Relaxed surfaces of SrPdO3 (Pbca)

Miller indices refer to the conventional cell with roughly a = 5.4 Å, b = 10.6 Å, c = 9.4 Å. A slab's termination, or an adsorbate's site, needn't be the most stable one. Unless it was free, the lattice is the bulk crystal's, which may come from another functional.

A (021) slab (72 O, 24 Pd and 24 Sr atoms), relaxed in r2SCAN+rVV10:
120
Lattice="5.3609 0 0 0 21.5514 0 0 0 27.7947" pbc="T T F"
O 0.734 4.034 7.695
O 1.946 14.81 7.695
O 1.95 9.371 7.788
O 0.73 20.147 7.788
Sr 1.336 1.288 8.016
Sr 1.343 6.72 7.953
Sr 1.344 12.064 8.016
Sr 1.337 17.496 7.953
O 3.346 2.707 8.509
O 3.346 5.381 8.511
O 4.695 13.482 8.509
O 4.695 16.156 8.511
O 4.694 8.026 8.597
O 4.699 10.694 8.614
O 3.348 18.801 8.597
O 3.342 21.469 8.614
Pd 2.048 4.041 9.21
Pd 4.715 4.045 9.157
Pd 0.633 14.817 9.21
Pd 3.326 14.82 9.157
Pd 0.635 9.354 9.308
Pd 3.327 9.357 9.258
Pd 2.046 20.13 9.308
Pd 4.714 20.132 9.258
O 0.668 2.74 9.94
O 0.67 5.345 9.937
O 2.013 13.516 9.94
O 2.01 16.121 9.937
O 2.014 8.043 10.023
O 2.01 10.661 10.03
O 0.666 18.819 10.023
O 0.671 21.436 10.03
O 3.391 4.042 10.706
O 4.65 14.818 10.706
Sr 4.053 1.356 10.804
O 4.658 9.352 10.806
Sr 3.988 12.131 10.804
O 3.384 20.127 10.806
Sr 4.018 6.694 10.855
Sr 4.024 17.47 10.855
O 2.035 1.392 12.332
Sr 1.36 4.076 12.309
O 0.645 12.167 12.332
Sr 1.32 14.852 12.309
Sr 1.32 9.429 12.373
Sr 1.361 20.205 12.373
O 0.646 6.728 12.464
O 2.034 17.503 12.464
O 4.719 0.109 13.108
O 4.725 2.71 13.078
O 3.322 10.885 13.108
O 3.317 13.486 13.078
O 3.324 5.438 13.232
O 3.316 8.028 13.199
O 4.717 16.214 13.232
O 4.725 18.804 13.199
Pd 0.678 1.414 13.835
Pd 3.359 1.419 13.833
Pd 2.002 12.189 13.835
Pd 4.683 12.195 13.833
Pd 2.002 6.739 13.961
Pd 4.683 6.744 13.96
Pd 0.678 17.514 13.961
Pd 3.359 17.52 13.96
O 2.045 0.13 14.596
O 2.037 2.72 14.562
O 0.635 10.905 14.596
O 0.644 13.496 14.562
O 0.636 5.448 14.716
O 0.642 8.049 14.686
O 2.044 16.224 14.716
O 2.038 18.824 14.686
O 4.715 1.431 15.33
O 3.327 12.206 15.33
Sr 4 9.505 15.422
Sr 4.041 20.28 15.422
Sr 4 4.082 15.485
O 3.325 6.766 15.463
Sr 4.041 14.858 15.485
O 4.716 17.542 15.463
Sr 1.343 1.464 16.94
Sr 1.337 12.24 16.94
Sr 1.308 6.802 16.991
O 1.977 9.582 16.989
Sr 1.373 17.578 16.991
O 0.703 20.358 16.989
O 1.97 4.116 17.089
O 0.711 14.891 17.089
O 3.347 0.115 17.772
O 4.69 8.273 17.765
O 4.695 10.89 17.772
O 3.351 19.049 17.765
O 4.691 2.813 17.858
O 4.693 5.418 17.855
O 3.351 13.589 17.858
O 3.348 16.193 17.855
Pd 0.647 9.577 18.537
Pd 3.315 9.58 18.486
Pd 2.033 20.353 18.537
Pd 4.726 20.355 18.486
Pd 0.646 4.113 18.638
Pd 3.313 4.117 18.585
Pd 2.035 14.889 18.638
Pd 4.728 14.893 18.585
O 0.667 0.133 19.198
O 2.019 8.24 19.181
O 2.013 10.908 19.198
O 0.662 19.016 19.181
O 2.015 2.777 19.284
O 2.014 5.451 19.285
O 0.666 13.553 19.284
O 0.666 16.227 19.285
Sr 4.018 1.438 19.842
Sr 4.025 6.87 19.778
Sr 4.024 12.214 19.842
Sr 4.016 17.645 19.778
O 4.631 9.563 20.007
O 3.411 20.338 20.007
O 4.627 4.124 20.1
O 3.415 14.9 20.1

A (001) slab (48 O, 16 Pd and 16 Sr atoms), relaxed in r2SCAN+rVV10:
80
Lattice="5.3609 0 0 0 10.6221 0 0 0 32.6024" pbc="T T F"
O 3.422 1.248 7.742
O 4.619 6.559 7.742
Sr 4.023 3.912 7.959
Sr 4.018 9.223 7.959
O 0.667 2.588 8.552
O 2.011 5.229 8.559
O 2.014 7.899 8.552
O 0.67 10.54 8.559
Pd 2.04 1.256 9.204
Pd 0.641 6.567 9.204
Pd 4.732 1.253 9.264
Pd 3.31 6.564 9.264
O 3.352 2.559 9.983
O 4.693 5.263 9.994
O 4.69 7.87 9.983
O 3.348 10.574 9.994
O 0.718 1.265 10.752
O 1.963 6.576 10.752
Sr 1.342 3.946 10.854
Sr 1.339 9.257 10.854
Sr 4.041 1.37 12.369
Sr 4 6.681 12.369
O 3.342 4.057 12.46
O 4.699 9.368 12.46
O 2.032 0.048 13.201
O 0.65 2.765 13.22
O 0.649 5.359 13.201
O 2.03 8.076 13.22
Pd 2.015 4.066 13.953
Pd 4.696 4.066 13.962
Pd 0.665 9.377 13.953
Pd 3.346 9.378 13.962
O 4.709 0.055 14.703
O 3.333 2.772 14.708
O 3.332 5.366 14.703
O 4.709 8.083 14.708
Sr 1.352 1.374 15.524
O 0.661 4.068 15.451
Sr 1.329 6.685 15.524
O 2.019 9.38 15.451
Sr 4.032 3.937 17.078
Sr 4.009 9.248 17.078
O 3.342 1.243 17.151
O 4.7 6.554 17.151
O 0.652 2.539 17.894
O 2.029 5.257 17.9
O 2.028 7.85 17.894
O 0.652 10.568 17.9
Pd 2.015 1.245 18.64
Pd 4.696 1.245 18.649
Pd 0.665 6.556 18.64
Pd 3.345 6.556 18.649
O 3.331 2.546 19.383
O 4.712 5.263 19.401
O 4.71 7.857 19.383
O 3.329 10.574 19.401
O 0.662 1.254 20.142
O 2.019 6.565 20.142
Sr 1.361 3.941 20.233
Sr 1.319 9.252 20.233
Sr 4.022 1.365 21.749
Sr 4.019 6.676 21.749
O 3.398 4.046 21.85
O 4.643 9.357 21.85
O 2.013 0.048 22.608
O 0.671 2.752 22.619
O 0.667 5.359 22.608
O 2.009 8.063 22.619
Pd 2.051 4.058 23.338
Pd 0.629 9.369 23.338
Pd 4.72 4.055 23.399
Pd 3.321 9.366 23.399
O 4.691 0.082 24.044
O 3.347 2.723 24.05
O 3.35 5.393 24.044
O 4.694 8.034 24.05
Sr 1.343 1.399 24.643
Sr 1.338 6.71 24.643
O 0.742 4.063 24.861
O 1.938 9.374 24.861

A (121) slab (72 O, 24 Pd and 24 Sr atoms), relaxed in r2SCAN+rVV10 with the first 46 atoms held:
120
Lattice="10.8003 0 0 5.3218 14.1231 0 0 0 25.9204" pbc="T T F"
O 6.354 7.169 11.095
O 4.399 8.877 11.116
O 13.079 10.824 11.2
O 11.13 12.526 11.22
O 4.992 1.597 11.366
O 3.044 3.299 11.386
O 11.723 5.246 11.47
O 9.768 6.954 11.491
Pd 3.04 1.324 11.671
Pd 9.771 4.979 11.78
O 1.067 1.041 12
O 8.336 13.448 11.988
O 9.74 2.981 12.092
O 7.797 4.69 12.104
O 3.716 6.128 12.283
O 10.452 9.779 12.393
Pd 5.027 7.608 12.559
Sr 5.398 3.989 12.717
Sr 8.048 11.038 12.731
Pd 11.757 11.263 12.667
Sr 9.468 0.525 12.776
Sr 12.118 7.574 12.791
O 6.348 9.12 12.801
O 13.085 12.772 12.911
O 5.698 12.407 13.175
O 7.113 1.936 13.285
Sr 1.343 3.482 13.296
Sr 3.993 10.531 13.31
Sr 5.413 0.018 13.355
Sr 8.063 7.067 13.369
Pd 7.026 13.916 13.419
Pd 8.435 3.448 13.527
O 3.009 1.277 13.693
O 9.745 4.928 13.803
O 5.664 6.366 13.982
O 3.721 8.075 13.994
O 12.395 10.015 14.086
O 10.447 11.731 14.099
Pd 3.69 6.077 14.306
Pd 10.421 9.732 14.415
O 3.693 4.102 14.595
O 12.539 5.81 14.617
O 10.418 7.757 14.7
O 8.469 9.459 14.72
O 0.383 0.232 14.886
O 7.653 12.653 14.866
O 7.688 4.497 8.096
O 5.728 6.292 8.064
O 3.51 8.264 8.098
O 12.303 10.006 8.111
O 5.025 12.976 8.077
Pd 5.819 4.434 8.237
Pd 12.462 8.14 8.313
O 5.764 2.354 8.578
O 3.755 4.123 8.557
O 12.403 6.066 8.648
O 10.398 7.823 8.666
O 6.357 9.257 8.781
Sr 14.687 10.621 8.86
O 8.969 12.133 8.933
O 13.102 12.698 8.915
Sr 7.961 6.861 9.016
Pd 7.652 10.778 9.005
Pd 14.602 14.07 9.052
O 10.405 1.52 9.242
Sr 10.735 14.094 9.31
Sr 12.116 3.577 9.355
O 3.056 1.361 9.655
Sr 3.968 6.521 9.728
O 9.814 4.988 9.784
Sr 6.647 13.674 9.835
Pd 4.393 2.859 9.902
Sr 8.157 2.954 9.922
Sr 10.733 10.179 9.901
Pd 11.074 6.54 10.005
O 5.703 4.315 10.175
O 12.356 8.038 10.261
O 8.304 9.522 10.373
O 6.348 11.152 10.421
O 7.799 0.628 10.452
O 15.033 13.045 10.641
Pd 6.332 9.147 10.768
Pd 13.082 12.787 10.891
O 9.063 2.186 14.967
O 7.093 3.866 15.007
Pd 5.695 12.376 15.212
Pd 7.12 1.896 15.316
O 5.698 10.368 15.55
O 14.541 12.107 15.603
O 5.143 1.583 15.652
O 12.482 14.03 15.724
O 11.859 3.083 15.823
O 7.878 6.687 15.883
Pd 2.375 4.553 16.081
Sr 5.579 7.839 16.135
Sr 12.126 11.584 16.101
Sr 2.705 0.942 16.178
Sr 9.581 4.675 16.243
Pd 9.09 8.208 16.192
O 3.67 6.089 16.313
O 10.427 9.725 16.426
Sr 12.171 7.536 16.723
Sr 8.186 11.147 16.766
Sr 9.655 0.72 16.943
Sr 5.323 3.983 16.851
Pd 4.373 10.785 17.022
Pd 5.76 0.352 17.142
O 13.69 9.616 17.095
O 9.97 12.933 17.141
O 5.761 12.267 17.2
O 7.034 1.915 17.311
O 3.025 3.242 17.429
O 11.849 5.085 17.418
O 7.735 8.753 17.513
O 9.771 7.038 17.607
Pd 11.76 3.01 17.77
O 1.059 1.117 17.924
O 9.872 2.96 17.939
O 6.075 6.052 18.03
Pd 7.816 6.632 18.001

A (102) slab (72 O, 24 Pd and 24 Sr atoms), relaxed in r2SCAN+rVV10:
120
Lattice="10.6221 0 0 0 14.243 0 0 0 25.7285" pbc="T T F"
O 2.635 3.74 7.909
O 10.589 3.672 7.91
O 5.344 10.793 7.91
O 2.676 10.861 7.909
Pd 1.274 5.032 8.064
Pd 4.037 12.153 8.064
O 2.606 6.627 8.414
O 10.518 6.596 8.417
O 2.705 13.749 8.414
O 5.415 13.718 8.417
O 9.29 1.049 8.647
O 6.643 8.17 8.647
Sr 1.385 1.762 8.795
O 6.587 4.255 8.775
Pd 6.639 6.141 8.799
Sr 3.927 8.884 8.795
O 9.346 11.377 8.775
Pd 9.294 13.263 8.799
Sr 6.649 1.654 9.113
Sr 9.284 8.775 9.113
O 4.094 2.01 9.527
O 1.217 9.132 9.527
Sr 3.953 4.631 9.721
Sr 9.286 4.589 9.706
Sr 6.647 11.711 9.706
Sr 1.359 11.753 9.721
Pd 4.059 0.013 9.756
Pd 1.252 7.135 9.756
O 1.282 5.16 10.007
O 4.029 12.282 10.007
O 5.299 6.676 10.219
O 0.012 13.798 10.219
O 7.893 6.693 10.279
O 8.04 13.815 10.279
Pd 9.374 1.049 10.634
Pd 6.559 8.171 10.634
O 0.058 2.522 10.955
O 8.078 2.538 10.984
O 5.253 9.643 10.955
O 7.855 9.659 10.984
O 2.78 0.571 11.238
O 5.392 0.567 11.227
O 2.531 7.693 11.238
O 10.541 7.688 11.227
Pd 4.086 2.043 11.52
Pd 1.225 9.165 11.52
O 2.783 3.566 11.866
O 5.387 3.574 11.86
O 2.528 10.687 11.866
O 10.546 10.695 11.86
O 9.394 5.048 12.191
O 6.539 12.17 12.191
Pd 9.394 3.059 12.432
Pd 6.539 10.18 12.432
Sr 1.395 5.622 12.584
Sr 6.691 5.625 12.633
Sr 3.916 12.744 12.584
Sr 9.242 12.747 12.633
O 9.393 1.06 12.678
O 6.54 8.181 12.678
Sr 1.38 1.496 13.096
Sr 6.706 1.499 13.145
O 4.082 6.062 13.051
Sr 3.931 8.618 13.096
Sr 9.227 8.621 13.145
O 1.229 13.183 13.051
Pd 4.083 4.063 13.297
Pd 1.228 11.184 13.297
O 4.083 2.073 13.537
O 1.228 9.195 13.537
O 0.076 3.548 13.869
O 8.094 3.556 13.862
O 5.235 10.669 13.869
O 7.839 10.677 13.862
Pd 9.397 5.078 14.209
Pd 6.536 12.2 14.209
O 0.081 6.555 14.501
O 8.091 6.55 14.49
O 5.23 13.676 14.501
O 7.843 13.672 14.49
O 2.767 4.584 14.744
O 2.544 11.705 14.744
O 5.369 4.6 14.774
O 10.564 11.721 14.774
Pd 4.063 6.072 15.094
Pd 1.248 13.194 15.094
O 2.582 0.428 15.449
O 2.729 7.55 15.449
O 10.61 0.445 15.51
O 5.323 7.567 15.51
O 6.593 1.961 15.722
O 9.341 9.083 15.722
Sr 3.975 2.532 16.023
Sr 9.264 2.49 16.008
Pd 9.37 7.108 15.972
Sr 6.67 9.612 16.008
Sr 1.336 9.654 16.023
Pd 6.563 14.23 15.972
O 9.405 5.111 16.202
O 6.528 12.233 16.202
Sr 1.338 5.468 16.615
Sr 3.973 12.589 16.615
Pd 1.328 0.98 16.93
Sr 6.696 5.359 16.933
Pd 3.983 8.102 16.93
Sr 9.238 12.481 16.933
O 1.276 2.866 16.954
O 4.035 9.988 16.954
O 3.979 6.073 17.081
O 1.332 13.194 17.081
O 5.207 0.525 17.311
O 7.917 0.494 17.314
O 0.104 7.647 17.311
O 8.016 7.616 17.314
Pd 6.585 2.09 17.665
Pd 9.348 9.211 17.665
O 5.278 3.45 17.819
O 7.946 3.382 17.82
O 7.987 10.503 17.82
O 0.033 10.571 17.819

A (121) slab (72 O, 24 Pd and 24 Sr atoms), relaxed in r2SCAN+rVV10 with the first 48 atoms held:
120
Lattice="10.8003 0 0 5.3218 14.1231 0 0 0 25.7548" pbc="T T F"
O 11.676 13.303 10.929
O 4.399 0.888 10.951
O 2.278 2.835 11.035
O 11.13 4.537 11.054
O 10.314 7.731 11.2
O 8.365 9.434 11.22
O 6.244 11.38 11.304
O 15.09 13.088 11.326
Pd 8.362 7.459 11.505
Pd 4.293 11.113 11.614
O 8.336 5.459 11.822
O 6.388 7.175 11.834
O 4.261 9.115 11.926
O 13.119 10.825 11.938
O 9.038 12.262 12.117
O 10.452 1.79 12.227
Pd 10.348 13.742 12.393
Pd 11.757 3.274 12.502
O 6.348 1.131 12.636
Sr 8.048 3.049 12.566
Sr 3.989 6.66 12.611
Sr 10.72 10.123 12.551
Sr 6.64 13.708 12.625
O 2.284 4.783 12.745
O 5.698 4.418 13.01
Sr 3.993 2.542 13.144
O 12.435 8.07 13.119
Sr 6.665 9.616 13.13
Sr 10.735 6.153 13.189
Sr 13.385 13.202 13.203
Pd 7.026 5.927 13.253
Pd 13.757 9.582 13.362
O 8.331 7.412 13.528
O 4.266 11.062 13.638
O 3.721 0.086 13.829
O 10.986 12.5 13.817
O 1.594 2.026 13.92
O 10.447 3.742 13.933
Pd 9.012 12.211 14.141
Pd 10.421 1.743 14.249
O 9.015 10.236 14.429
O 7.06 11.944 14.451
O 15.74 13.891 14.535
O 8.469 1.47 14.555
O 7.653 4.664 14.7
O 5.704 6.366 14.72
O 3.583 8.313 14.804
O 12.429 10.021 14.826
O 3.474 0.226 7.918
O 12.986 10.64 7.94
O 11.012 12.415 7.872
O 1.483 1.999 7.986
Pd 11.109 10.558 8.047
Pd 1.614 0.108 8.121
O 11.079 8.467 8.417
O 9.047 10.232 8.376
O 6.89 12.164 8.462
O 15.681 13.932 8.487
O 6.403 1.204 8.61
O 2.244 4.88 8.718
Pd 7.683 2.743 8.806
O 8.783 4.292 8.776
Sr 13.249 13.013 8.827
Pd 3.636 6.362 8.883
O 5.09 7.574 8.862
Sr 3.729 2.403 8.961
Sr 10.638 6.073 9.134
Sr 6.64 9.716 9.169
O 8.364 7.489 9.494
O 4.32 11.106 9.619
Sr 9.258 12.616 9.556
Pd 9.702 8.986 9.731
Sr 10.696 2.103 9.761
Sr 6.657 5.635 9.808
Sr 13.325 9.212 9.846
Pd 5.576 12.656 9.831
O 11.001 10.457 9.993
O 1.544 0.038 10.073
O 8.297 1.486 10.243
O 6.326 3.168 10.22
O 4.251 5.05 10.323
O 13.095 6.783 10.377
Pd 6.339 1.156 10.6
Pd 2.293 4.802 10.707
Pd 5.69 4.399 15.048
Pd 12.444 8.045 15.155
O 5.688 2.419 15.378
O 3.732 4.151 15.432
O 12.457 6.033 15.535
O 10.486 7.716 15.512
O 6.439 9.164 15.682
O 13.104 12.867 15.761
Sr 12.126 3.566 15.947
Pd 7.729 10.669 15.923
Sr 10.78 14.112 15.909
Pd 9.081 0.216 16.024
Sr 8.087 7.099 15.994
O 8.985 12.218 16.136
Sr 4.046 10.708 16.199
O 10.419 1.712 16.261
Sr 8.145 3.128 16.62
Sr 6.665 13.608 16.585
Sr 4.253 6.798 16.794
O 2.893 1.627 16.893
Pd 4.346 2.839 16.872
Pd 11.1 6.458 16.949
Sr 10.856 10.312 16.928
O 5.739 4.321 17.037
O 10 4.909 16.978
O 12.38 7.997 17.145
O 7.704 0.734 17.338
O 8.424 9.393 17.268
O 6.415 11.16 17.292
O 15.058 13.092 17.379
Pd 6.369 9.094 17.633
Pd 12.996 12.767 17.707
O 6.499 7.202 17.769
O 4.509 8.975 17.837
O 11.119 12.684 17.815
O 13.093 10.909 17.883

A (101) slab (72 O, 24 Pd and 24 Sr atoms), relaxed in r2SCAN+rVV10:
120
Lattice="10.6221 0 0 0 10.8003 0 0 0 32.0809" pbc="T T F"
O 0.063 5.983 7.454
Pd 1.174 7.237 8.061
O 5.414 6.179 8.528
O 2.582 7.92 9.275
O 10.565 8.069 9.337
Pd 6.428 7.281 9.5
Sr 9.574 5.754 9.908
O 8.865 3.442 10.1
O 6.587 9.199 10.081
O 5.358 0.995 10.23
O 2.681 1.098 10.214
Sr 3.674 5.582 10.276
Sr 3.922 9.788 10.532
O 1.27 5.898 10.593
Pd 4.048 2.231 10.797
Pd 1.285 7.848 10.796
Sr 9.314 9.707 10.793
O 7.87 7.294 10.945
O 5.287 7.189 11.152
O 1.264 9.824 11.277
O 9.339 1.174 11.57
O 2.709 3.654 11.643
O 5.346 3.741 11.559
Pd 9.272 3.101 11.84
Pd 6.565 8.489 11.947
Sr 6.741 1.313 12.186
Sr 1.288 1.37 12.239
O 2.576 7.826 12.33
O 10.591 7.849 12.345
O 9.278 5.106 12.397
O 4.106 1.768 12.687
O 5.26 9.742 12.781
O 7.85 9.771 12.768
Sr 6.694 5.426 12.922
Sr 1.334 5.413 13.002
Pd 4.065 3.698 13.09
Pd 1.279 9.129 13.133
O 10.581 3.069 13.447
O 8.097 3.05 13.46
O 4.031 5.667 13.502
O 6.594 7.805 13.845
O 2.572 10.454 13.947
O 10.589 10.422 13.955
Pd 9.337 4.394 14.271
Pd 6.565 9.769 14.323
Sr 3.95 8.08 14.477
Sr 9.261 8.073 14.511
O 5.387 3.755 14.64
O 2.783 3.702 14.674
O 6.54 0.925 14.756
O 1.294 8.474 15.049
O 8.034 5.674 15.09
O 10.621 5.708 15.065
Sr 9.264 1.339 15.248
Sr 3.937 1.333 15.298
Pd 4.064 5.036 15.416
Pd 1.278 10.428 15.466
O 7.874 9.793 15.834
O 1.257 1.599 15.907
O 5.284 9.739 15.85
O 9.365 3.723 16.174
O 2.748 6.329 16.247
O 5.338 6.384 16.23
Pd 9.344 5.694 16.615
Pd 6.558 0.286 16.665
Sr 1.358 3.983 16.833
Sr 6.685 3.989 16.783
O 9.329 7.648 17.032
O 0.002 10.414 17.016
O 2.588 10.448 16.991
O 4.082 4.397 17.325
O 5.235 1.567 17.441
O 7.839 1.62 17.407
Sr 1.361 8.049 17.57
Sr 6.672 8.043 17.604
Pd 1.285 0.928 17.81
Pd 4.057 6.353 17.758
O 0.033 5.7 18.126
O 8.05 5.668 18.134
O 4.028 8.317 18.236
O 0.041 2.253 18.633
O 2.525 2.272 18.621
O 6.591 10.455 18.579
Pd 9.343 6.993 18.948
Pd 6.557 1.623 18.991
Sr 9.288 10.709 19.079
Sr 3.928 10.696 19.159
O 2.772 6.351 19.313
O 5.362 6.381 19.3
O 6.516 3.554 19.394
O 1.344 0.216 19.683
O 0.031 8.273 19.736
Sr 9.334 3.951 19.842
O 8.046 8.297 19.751
Sr 3.881 4.009 19.895
Pd 4.057 7.633 20.134
Pd 1.35 2.221 20.241
O 7.913 1.668 20.438
O 5.276 1.581 20.522
O 1.283 4.148 20.511
O 9.358 6.298 20.804
O 5.335 8.933 20.929
O 2.752 8.828 21.136
Pd 6.574 3.091 21.284
Sr 1.308 6.415 21.288
Pd 9.337 8.274 21.284
Sr 6.7 6.334 21.549
O 9.352 10.224 21.488
Sr 6.948 10.54 21.805
O 7.941 4.223 21.867
O 5.264 4.327 21.851
O 1.757 1.88 21.981
O 4.035 6.923 22
Sr 1.048 10.368 22.173
Pd 4.194 8.841 22.581
O 0.057 8.053 22.743
O 8.04 8.202 22.806
O 5.208 9.943 23.553
Pd 9.448 8.885 24.02
O 10.559 10.139 24.627

A (120) slab (72 O, 24 Pd and 24 Sr atoms), relaxed in r2SCAN+rVV10 with the first 54 atoms held:
120
Lattice="9.3759 0 0 0 15.0925 0 0 0 27.7647" pbc="T T F"
O 3.839 7.063 11.473
O 3.097 12.757 11.479
Pd 2.341 14.604 11.473
O 6.285 1.552 11.595
Pd 7.035 3.401 11.59
O 7.785 5.281 11.55
O 5.537 10.947 11.585
O 3.097 4.24 12.442
Pd 2.347 6.12 12.402
O 1.597 7.969 12.396
O 0.849 13.667 12.407
O 8.527 2.458 12.519
Pd 7.029 10.009 12.519
O 7.785 11.856 12.513
O 6.285 8.128 12.557
Sr 3.913 1.882 12.915
Sr 3.913 9.444 12.899
Sr 5.463 5.734 12.963
Sr 5.463 13.265 12.979
O 3.09 14.581 13.322
O 6.279 3.377 13.437
O 0.849 5.159 13.359
O 1.591 10.853 13.366
Pd 2.347 12.7 13.359
Pd 7.029 1.497 13.476
O 8.527 9.043 13.471
O 7.778 14.74 13.482
O 1.591 2.335 14.328
Pd 2.341 4.216 14.289
O 3.09 6.065 14.283
O 3.839 11.762 14.293
O 5.537 0.554 14.405
O 7.778 6.224 14.443
Pd 7.035 8.105 14.406
O 6.279 9.952 14.399
Sr 8.601 3.83 14.85
Sr 0.775 7.54 14.786
Sr 0.775 15.071 14.801
Sr 8.601 11.361 14.865
O 3.839 3.255 15.246
Pd 2.341 10.796 15.245
O 1.597 12.677 15.208
O 7.785 1.473 15.323
O 3.097 8.949 15.252
O 5.537 7.139 15.358
O 6.285 12.836 15.368
Pd 7.035 14.685 15.363
O 3.097 0.431 16.215
Pd 2.347 2.311 16.175
O 1.597 4.161 16.169
O 0.849 9.858 16.18
Pd 7.029 6.201 16.292
O 7.785 8.048 16.286
O 8.527 13.742 16.292
O 4.018 10.611 7.841
O 5.298 14.657 8.001
Pd 2.458 9.935 8.627
O 3.239 7.952 8.743
O 1.667 11.627 8.712
Pd 6.865 13.882 8.773
O 7.728 0.483 8.854
O 6.167 11.942 8.854
Sr 3.743 12.956 8.915
Sr 5.763 1.693 9.207
O 2.584 3.333 9.281
Sr 5.55 9.399 9.296
Sr 3.72 5.525 9.43
O 6.688 7.129 9.384
Pd 2.381 1.47 9.542
Pd 7.086 5.31 9.605
O 0.884 8.983 9.632
O 1.709 14.673 9.592
O 8.445 12.926 9.734
O 7.81 3.412 9.752
O 3.823 0.526 10.527
O 5.519 4.247 10.536
O 1.55 6.153 10.546
Pd 2.346 8.022 10.498
O 3.134 9.834 10.452
O 7.752 10.047 10.649
Pd 7.007 11.933 10.621
O 6.253 13.776 10.615
Sr 0.689 11.375 10.915
Sr 8.664 0.024 11.031
Sr 0.704 3.81 11.09
Sr 8.626 7.697 11.129
O 1.576 1.419 11.37
O 6.264 4.293 16.395
Sr 3.938 13.108 16.636
Sr 5.391 1.903 16.675
Sr 3.977 5.689 16.734
Sr 5.377 9.43 16.85
O 1.565 7.029 17.149
Pd 2.319 8.872 17.143
O 3.064 10.758 17.116
O 0.831 1.465 17.228
O 8.511 5.186 17.238
O 6.238 14.652 17.219
O 7.822 10.971 17.313
Pd 7.034 12.783 17.266
O 3.122 2.3 18.013
O 3.757 7.879 18.031
O 5.572 11.822 18.133
Pd 2.398 0.402 18.16
Pd 7.069 4.242 18.222
O 6.397 6.132 18.173
Sr 8.408 0.187 18.334
O 2 13.676 18.381
O 7.272 2.38 18.484
Sr 0.862 11.406 18.469
Sr 1.075 4.019 18.557
Sr 8.431 7.849 18.849
O 3.04 5.229 18.91
O 1.479 8.863 18.911
Pd 2.177 6.923 18.991
O 7.927 12.853 19.021
O 6.355 9.178 19.052
Pd 7.146 10.87 19.138
O 0.61 6.148 19.764
O 8.705 10.194 19.923
